Relaxed surfaces of CaGe2 (I41/amd)

Miller indices refer to the conventional cell with roughly a = 4.4 Å, c = 14.0 Å. A slab's termination, or an adsorbate's site, needn't be the most stable one. Unless it was free, the lattice is the bulk crystal's, which may come from another functional.

A (112) slab (10 Ca and 20 Ge atoms), relaxed in PBEsol with the first 6 atoms held:
30
Lattice="6.2359 0 0 0 7.7176 0 0 0 27.3999" pbc="T T F"
Ge 0 2.839 13.214
Ge 4.677 6.698 13.214
Ca 1.559 0.08 13.7
Ca 3.118 3.939 13.7
Ge 4.677 1.179 14.186
Ge 0 5.038 14.186
Ge 4.419 1.41 7.554
Ge 0.258 5.268 7.554
Ca 1.49 2.534 8.209
Ca 3.187 6.393 8.209
Ge 4.754 3.683 8.359
Ge 6.159 7.542 8.359
Ge 1.39 0.2 10.389
Ge 3.287 4.059 10.389
Ca 4.651 1.308 10.898
Ca 0.026 5.167 10.898
Ge 1.616 2.441 11.322
Ge 3.061 6.299 11.322
Ge 3.061 1.578 16.078
Ge 1.616 5.436 16.078
Ca 0.026 2.71 16.502
Ca 4.651 6.569 16.502
Ge 3.287 3.818 17.011
Ge 1.39 7.677 17.011
Ge 6.159 0.335 19.041
Ge 4.754 4.194 19.041
Ca 3.187 1.484 19.191
Ca 1.49 5.343 19.191
Ge 0.258 2.609 19.846
Ge 4.419 6.467 19.846

A (110) slab (10 Ca and 20 Ge atoms), relaxed in PBEsol with the first 12 atoms held:
30
Lattice="6.2359 0 0 -3.1179 7.0597 0 0 0 29.0508" pbc="T T F"
Ge 1.559 2.328 12.187
Ca -1.559 3.53 12.187
Ge 1.559 4.732 12.187
Ca 0 0 13.746
Ge 3.118 1.202 13.746
Ge 0 5.858 13.746
Ge 4.677 2.328 15.305
Ca 1.559 3.53 15.305
Ge -1.559 4.732 15.305
Ca 3.118 0 16.864
Ge 0 1.202 16.864
Ge 3.118 5.858 16.864
Ca 0 0 7.8
Ge 2.767 1.158 7.774
Ge 0.351 5.902 7.774
Ge 4.66 2.311 8.845
Ge -1.542 4.748 8.845
Ca 1.559 3.53 9.203
Ca 3.118 0 10.742
Ge -0.169 1.213 10.699
Ge 3.286 5.847 10.699
Ca -1.559 3.53 18.308
Ge 1.728 2.317 18.352
Ge 1.39 4.743 18.352
Ca 0 0 19.847
Ge 3.135 1.218 20.205
Ge -0.017 5.841 20.205
Ge 5.028 2.372 21.277
Ca 1.559 3.53 21.251
Ge -1.91 4.688 21.277

A (101) slab (8 Ca and 16 Ge atoms), relaxed in PBEsol with the first 10 atoms held:
24
Lattice="4.4094 0 0 -2.2047 7.3959 0 0 0 30.8036" pbc="T T F"
Ge 0 4.277 12.413
Ge 0 6.572 13.13
Ge 0 0.25 13.465
Ge 0 2.545 14.182
Ca 2.205 4.767 14.876
Ca 2.205 0.74 15.928
Ge 0 2.962 16.622
Ge 0 5.257 17.339
Ge 2.205 6.332 17.674
Ge 0 1.231 18.391
Ca 2.189 3.364 7.945
Ge -0.014 5.446 8.186
Ge -0.014 1.417 8.853
Ge 2.192 0.224 9.362
Ge -0.015 3.689 10.007
Ca 2.195 5.964 10.723
Ca 2.202 2.047 11.77
Ca 2.208 3.46 19.033
Ca 0.01 6.939 20.081
Ge 0.015 1.819 20.796
Ge 2.218 5.284 21.442
Ge 0.014 4.091 21.951
Ge 0.014 0.061 22.618
Ca 2.22 2.143 22.859

A (114) slab (20 Ca and 40 Ge atoms), relaxed in PBEsol with the first 22 atoms held:
60
Lattice="6.2359 0 0 0 18.8388 0 0 0 26.7042" pbc="T T F"
Ge 4.677 8.068 11.388
Ge 1.559 17.487 11.388
Ge 0 6.192 11.811
Ge 3.118 15.611 11.811
Ca 1.559 8.969 12.184
Ca 4.677 18.388 12.184
Ge 3.118 2.326 12.556
Ge 0 11.745 12.556
Ge 1.559 0.45 12.979
Ge 4.677 9.87 12.979
Ca 0 3.227 13.352
Ca 3.118 12.646 13.352
Ge 1.559 6.004 13.725
Ge 4.677 15.423 13.725
Ge 3.118 4.128 14.148
Ge 0 13.547 14.148
Ca 4.677 6.905 14.521
Ca 1.559 16.324 14.521
Ge 0 0.262 14.893
Ge 3.118 9.681 14.893
Ge 1.559 7.806 15.316
Ge 4.677 17.225 15.316
Ca 4.73 3.607 7.933
Ge 3.326 6.21 8.105
Ge 1.664 4.347 8.219
Ge 0.3 15.434 8.168
Ge 4.861 13.674 8.52
Ge 4.662 0.659 8.95
Ca 0.144 7.132 8.874
Ca 3.307 16.672 8.882
Ge 1.461 10.064 8.95
Ge 0.035 17.601 9.393
Ge 3.023 8.207 9.488
Ca 1.641 1.522 9.926
Ca 4.74 10.947 9.894
Ge 2.767 13.945 9.895
Ge 0.257 4.287 10.309
Ge 4.837 2.393 10.702
Ge 1.834 11.743 10.724
Ca 3.205 5.217 11.114
Ca 0.001 14.7 11.194
Ca 0.001 10.593 15.51
Ca 3.205 1.237 15.59
Ge 4.837 4.061 16.002
Ge 1.834 13.55 15.98
Ge 0.257 2.167 16.395
Ca 1.641 4.932 16.779
Ge 2.767 11.347 16.809
Ca 4.74 14.346 16.81
Ge 3.023 17.085 17.216
Ge 0.035 7.692 17.311
Ge 4.662 5.795 17.755
Ca 3.307 8.62 17.822
Ge 1.461 15.229 17.754
Ca 0.144 18.16 17.83
Ge 4.861 11.619 18.184
Ge 1.664 2.107 18.486
Ge 0.3 9.858 18.536
Ge 3.326 0.244 18.599
Ca 4.73 2.847 18.772
